Relaxed structures: SrSn0.75Ge0.25O3/PbTiO3 on K0.5Ag0.5Ta0.75Sb0.25O3(001)

Each layer is strained to the substrate's lattice, and an alloy is one ordered cell. In a superlattice, the layers' middles were held while the interfaces relaxed.

A superlattice of the two layers (Ge3O72Pb11Sn10Sr13Ti11), relaxed in r2SCAN:
120
Lattice="5.59 0 0 0 5.59 0 0.0829 -0.1319 47.7744" pbc="T T T"
O 4.402 4.026 0.011
O 0.091 5.533 1.926
Pb 2.828 0.166 1.959
O 2.673 2.653 1.962
Pb 5.585 3.012 1.95
O 4.168 1.308 3.847
O 4.204 4.106 3.814
Ti 0.007 0.127 3.895
Ti 2.795 2.908 3.917
O 1.407 1.318 4.011
O 1.382 4.113 3.977
Pb 2.803 0.164 5.882
O 2.912 2.729 5.87
Pb 5.599 2.971 5.881
O 5.464 5.501 5.871
O 1.394 1.401 7.737
O 1.401 4.196 7.737
Ti 5.59 0 7.834
Ti 2.795 2.795 7.834
O 4.189 1.394 7.932
O 4.196 4.189 7.932
O 0.132 -0.001 9.793
Pb 2.805 0.001 9.793
O 2.663 2.794 9.793
Pb 5.58 2.796 9.793
O 4.189 1.394 11.654
O 4.196 4.189 11.654
Ti 5.59 0 11.751
O 1.394 1.401 11.849
Ti 2.795 2.795 11.751
O 1.401 4.196 11.849
Pb 2.785 -0.001 13.71
O 5.458 0.001 13.71
O 2.927 2.796 13.71
Pb 5.6 2.794 13.71
O 1.477 1.369 15.579
O 1.453 4.185 15.593
Ti 5.48 0.017 15.665
O 4.269 1.413 15.716
Ti 2.694 2.806 15.658
O 4.251 4.186 15.743
O 0.164 0.014 17.623
Pb 2.594 0.057 17.623
O 2.834 2.744 17.624
Pb 5.343 2.843 17.623
O 4.236 4.206 19.499
Ti 5.486 0.019 19.574
O 4.267 1.401 19.574
Ti 2.671 2.815 19.595
O 1.464 4.193 19.616
O 1.497 1.356 19.667
Sr 2.751 0.023 21.496
Pb 5.472 2.85 21.516
O 2.969 2.852 21.539
O 5.531 5.485 21.527
O 1.101 1.698 23.481
Sn 5.599 -0.007 23.58
O 3.883 1.072 23.612
Sn 2.796 2.785 23.626
O 1.73 4.503 23.593
O 4.502 3.881 23.759
O 0.147 0.102 25.621
Sr 2.803 -0.009 25.686
O 2.677 2.659 25.714
Sr 5.623 2.754 25.708
O 4.057 4.211 27.443
Sn 5.609 -0.03 27.614
O 4.263 1.527 27.603
Ge 2.816 2.767 27.625
O 1.366 4.003 27.637
O 1.57 1.322 27.794
Sr 5.594 2.776 29.535
O 2.961 2.877 29.53
Sr 2.824 -0.046 29.554
O 5.472 5.417 29.607
O 1.129 1.652 31.465
Sn 5.622 -0.051 31.632
O 3.911 1.039 31.644
Sn 2.827 2.744 31.632
O 1.742 4.45 31.621
O 4.524 3.837 31.8
Sr 2.83 -0.054 33.722
O 0.179 0.07 33.668
O 2.693 2.612 33.748
Sr 5.648 2.716 33.743
O 4.078 4.174 35.488
Sn 5.635 -0.071 35.668
O 4.294 1.491 35.65
Ge 2.84 2.724 35.668
O 1.386 3.957 35.686
O 1.601 1.274 35.848
Sr 2.849 -0.088 37.614
Sr 5.622 2.732 37.593
O 2.986 2.836 37.588
O 5.5 5.377 37.668
O 1.156 1.612 39.535
Sn 5.649 -0.091 39.703
O 3.94 1.003 39.723
Sn 2.852 2.707 39.697
O 1.77 4.412 39.677
O 4.55 3.796 39.864
O 0.218 0.007 41.735
Sr 2.855 -0.094 41.79
O 2.703 2.599 41.809
Sr 0.085 2.679 41.809
O 4.097 4.141 43.563
Sn 5.658 -0.108 43.738
O 4.325 1.459 43.674
Ge 2.866 2.681 43.713
O 1.404 3.913 43.786
O 1.636 1.225 43.898
O 3.028 2.755 45.616
Sr 5.661 2.697 45.679
O 5.507 5.399 45.746
Sr 2.878 5.459 45.686
O 1.291 1.37 47.525
O 1.584 4.235 47.597
Ti 0.092 -0.104 47.689
O 4.109 1.038 47.724
Sn 2.872 2.675 47.676
